Relaxed point defects in Ag6BiCO11 (Cc)

Each is one defect in a periodic cell, named by the atoms that it adds and removes. Nearby atoms may have rearranged, and its site needn't be the most stable one. Unless it was free, the lattice is the bulk crystal's, which may come from another functional.

One O vacancy (Ag36Bi6C6O65, net moment 1.4 μB), relaxed in r2SCAN:
113
Lattice="-12.2426 0 0.0041 8.2987 0 11.494 -6.1213 10.6185 0.002" pbc="T T T"
Ag -6.019 0.034 0.014
Ag -6.02 3.515 0.019
Ag -15.328 5.414 0.031
Ag -12.322 7.159 0.036
Ag -9.206 8.752 0.018
O -16.124 10.21 0.025
O -14.243 9.068 0.309
O -3.355 2.794 0.356
O -9.933 6.071 0.385
O -6.947 1.777 0.479
O -13.36 5.487 0.497
O -7.233 8.687 0.47
O -5.942 6.852 2.037
O 0.182 0.323 2.095
O -9.479 1.817 2.122
O -12.061 3.308 2.104
O -5.941 3.829 2.064
O -3.35 5.357 2.084
O -12.087 7.384 2.089
O -9.469 8.892 2.07
O -12.049 10.395 2.063
Ag -4.054 0.034 2.905
Ag 2.052 0.062 2.905
Bi -7.103 1.786 2.868
Ag -0.973 1.811 2.943
Ag -10.189 3.562 2.949
Ag -4.045 3.563 2.853
Bi -13.233 5.331 2.868
Ag -7.103 5.342 2.895
Ag -10.179 7.111 2.853
Ag -4.06 7.112 2.901
Ag -13.25 8.892 2.887
Bi -7.109 8.868 2.853
O -2.162 0.288 3.695
O -4.77 1.825 3.681
O -2.188 3.322 3.704
O -8.271 3.823 3.685
O -10.892 5.374 3.686
O -8.29 6.885 3.656
O -2.152 7.355 3.677
O -4.772 8.903 3.663
O -14.424 10.413 3.684
O -5.551 6.203 4.917
O 0.539 2.721 5.029
O -11.687 9.784 4.967
O -7.064 8.823 5.34
O -7.071 1.761 5.356
O -0.947 5.311 5.358
C 1.071 1.805 5.745
C -5.052 5.351 5.733
Ag -8.079 7.069 5.733
Ag -5.031 8.825 5.746
C -11.171 8.89 5.722
Ag -5.035 1.757 5.77
Ag -8.092 3.53 5.762
Ag -1.953 3.546 5.779
Ag 1.089 5.313 5.751
Ag -1.959 7.081 5.759
Ag -14.208 10.617 5.755
Ag -8.084 10.604 5.771
O 0.4 0.762 6.087
O 2.291 1.895 6.138
O -5.746 4.351 6.145
O -11.863 7.887 6.131
O -9.944 8.967 6.095
O -9.113 5.316 6.15
O -3.846 5.474 6.162
O -2.99 8.856 6.155
O -2.983 1.781 6.311
O 4.352 0.195 7.82
O 0.847 5.257 7.823
O -7.887 7.267 7.804
O -5.278 8.792 7.836
O -5.268 1.707 7.852
O -7.907 3.257 7.863
O -1.768 3.737 7.853
O -1.788 6.801 7.864
O -7.914 10.352 7.853
Bi -2.945 1.739 8.579
Ag 3.209 1.728 8.643
Ag -5.995 3.526 8.613
Ag -2.978 5.281 8.619
Bi 3.177 5.282 8.617
Ag 0.101 7.01 8.636
Ag -9.079 8.799 8.617
Bi -2.946 8.82 8.62
Ag -5.986 10.606 8.596
Ag 0.133 3.499 8.669
Ag -6.024 7.064 8.671
Ag 0.118 10.559 8.656
O 2.033 0.229 9.447
O -0.587 1.724 9.393
O -4.119 3.764 9.393
O 1.973 7.273 9.428
O -10.234 10.305 9.394
O 2.057 3.226 9.466
O -6.72 5.294 9.471
O -4.138 6.812 9.484
O -0.603 8.758 9.456
O -7.71 8.085 10.841
O 4.963 0.763 10.905
O 0.13 5.068 10.931
O 3.199 5.308 11.063
O -2.925 8.846 11.068
O -1.72 3.909 11.333
C 5.544 1.779 11.392
O 6.877 1.777 11.416
C -1.054 5.06 11.389
C -7.139 9.081 11.382
Ag -3.9 0.068 11.464
Ag -0.936 1.758 11.492
Ag -3.906 3.483 11.494
Ag 2.102 7.012 11.491
